Relaxed surfaces of Ti2AlSi3 (Amm2)

Miller indices refer to the conventional cell with roughly a = 3.6 Å, b = 3.6 Å, c = 13.4 Å. A slab's termination, or an adsorbate's site, needn't be the most stable one. Unless it was free, the lattice is the bulk crystal's, which may come from another functional.

A (113) slab with O added as an adsorbate (Al8OSi24Ti16), relaxed in r2SCAN with the first 24 atoms held:
49
Lattice="-3.8341 7.7323 0 -6.3511 -7.7323 0 0 0 21.6341" pbc="T T F"
Si -5.073 -6.007 6.043
Si -3.814 1.726 6.043
Si -3.796 -3.929 6.206
Si -7.437 -1.043 6.247
Si -2.345 -1.043 6.247
Al -4.907 -0.925 6.19
Si -2.537 3.803 6.206
Al -3.648 6.807 6.19
Ti -6.299 -3.541 6.312
Ti -5.04 4.192 6.312
Ti -6.325 1.476 6.415
Ti -1.232 1.476 6.415
Si -7.6 -4.608 8.314
Si -6.341 3.124 8.314
Si -6.322 -7.424 8.449
Ti -8.878 -2.139 8.375
Ti -3.785 -2.139 8.375
Si -5.063 0.308 8.449
Al -7.61 0.269 8.471
Al -2.517 0.269 8.471
Ti -5.054 -5.031 8.554
Si -6.332 -2.545 8.606
Ti -3.795 2.701 8.554
Si -5.073 5.187 8.606
Si -5.088 -3.415 10.544
Ti -6.371 -0.908 10.616
Ti -1.28 -0.902 10.606
Si -3.836 4.336 10.564
Si -7.673 1.569 10.695
Al -5.133 1.56 10.737
Si -2.58 1.592 10.702
Al -6.383 -6.175 10.75
Ti -7.642 -3.763 10.753
Si -8.893 -1.329 10.8
Si -3.816 -1.308 10.79
Ti -6.394 3.975 10.787
Ti -3.83 0.353 12.719
Si -7.614 -2.068 12.838
Si -2.599 -1.979 12.812
Ti -8.896 0.262 12.77
Ti -5.131 -2.434 12.851
Ti -3.864 5.396 12.892
Si -6.287 -4.818 12.976
Si -1.341 0.265 13.008
Al -7.551 2.714 13
Al -2.474 2.825 13.008
Si -5.009 2.873 12.966
Si -6.349 0.044 13.108
O -3.962 7.226 13.916

A (113) slab with O added as an adsorbate (Al8OSi24Ti16), relaxed in r2SCAN with the first 24 atoms held:
49
Lattice="-3.8341 7.7323 0 -6.3511 -7.7323 0 0 0 21.6341" pbc="T T F"
Si -5.073 -6.007 6.043
Si -3.814 1.726 6.043
Si -3.796 -3.929 6.206
Si -7.437 -1.043 6.247
Si -2.345 -1.043 6.247
Al -4.907 -0.925 6.19
Si -2.537 3.803 6.206
Al -3.648 6.807 6.19
Ti -6.299 -3.541 6.312
Ti -5.04 4.192 6.312
Ti -6.325 1.476 6.415
Ti -1.232 1.476 6.415
Si -7.6 -4.608 8.314
Si -6.341 3.124 8.314
Si -6.322 -7.424 8.449
Ti -8.878 -2.139 8.375
Ti -3.785 -2.139 8.375
Si -5.063 0.308 8.449
Al -7.61 0.269 8.471
Al -2.517 0.269 8.471
Ti -5.054 -5.031 8.554
Si -6.332 -2.545 8.606
Ti -3.795 2.701 8.554
Si -5.073 5.187 8.606
Si -3.83 4.331 10.549
Si -5.099 -3.439 10.561
Ti -6.379 -0.905 10.612
Ti -1.292 -0.888 10.634
Al -6.404 -6.182 10.736
Si -7.68 1.581 10.687
Al -5.147 1.551 10.709
Si -2.601 1.602 10.683
Ti -7.657 -3.77 10.81
Si -3.823 -1.352 10.792
Si -8.911 -1.307 10.791
Ti -6.38 3.979 10.795
Ti -8.873 0.345 12.708
Ti -3.82 0.323 12.702
Si -6.185 -4.872 12.944
Ti -5.13 -2.431 12.858
Si -7.666 -1.977 12.872
Si -2.56 -2.04 12.878
Si -4.994 2.887 12.898
Ti -3.864 5.283 12.863
Al -7.506 2.725 12.993
Si -6.339 0.097 13.086
Al -2.419 2.793 13.112
Si -1.148 -0.028 13.155
O -2.329 1.059 13.812

A (113) slab with O added as an adsorbate (Al8OSi24Ti16), relaxed in r2SCAN with the first 24 atoms held:
49
Lattice="-3.8341 7.7323 0 -6.3511 -7.7323 0 0 0 21.6341" pbc="T T F"
Si -6.33 0.101 6.035
Si -1.237 0.101 6.035
Si -6.202 -4.876 6.224
Al -7.493 2.722 6.171
Al -2.4 2.722 6.171
Si -4.943 2.856 6.224
Ti -5.114 -2.415 6.281
Si -7.634 -1.973 6.271
Si -2.541 -1.973 6.271
Ti -3.856 5.318 6.281
Ti -8.884 0.34 6.417
Ti -3.791 0.34 6.417
Si -8.888 -1.288 8.314
Si -3.795 -1.288 8.314
Al -6.332 -6.205 8.449
Ti -7.61 -3.774 8.366
Al -5.073 1.527 8.449
Ti -6.351 3.959 8.366
Ti -6.341 -0.881 8.545
Ti -1.249 -0.881 8.545
Si -7.619 1.566 8.471
Si -2.527 1.566 8.471
Si -5.063 -3.351 8.606
Si -3.805 4.382 8.606
Si -6.313 -2.452 10.543
Si -5.058 5.23 10.535
Ti -5.001 -5.007 10.617
Ti -3.736 2.707 10.584
Si -6.27 -7.452 10.736
Ti -3.764 -2.183 10.736
Al -7.55 0.253 10.727
Si -4.996 0.266 10.734
Si -7.572 -4.58 10.754
Ti -8.851 -2.145 10.799
Al -2.452 0.229 10.754
Si -6.307 3.094 10.756
Ti -6.265 1.512 12.716
Ti -1.175 1.595 12.698
Si -3.738 -3.927 12.844
Ti -6.246 -3.486 12.816
Si -2.485 3.833 12.831
Ti -4.972 4.264 12.835
Si -7.4 -0.977 13.005
Al -4.839 -0.944 12.997
Si -5.023 -5.913 13.145
Si -3.76 1.82 13.116
Al -3.589 6.939 13.094
Si -2.395 -0.555 13.305
O -5.032 5.977 13.81
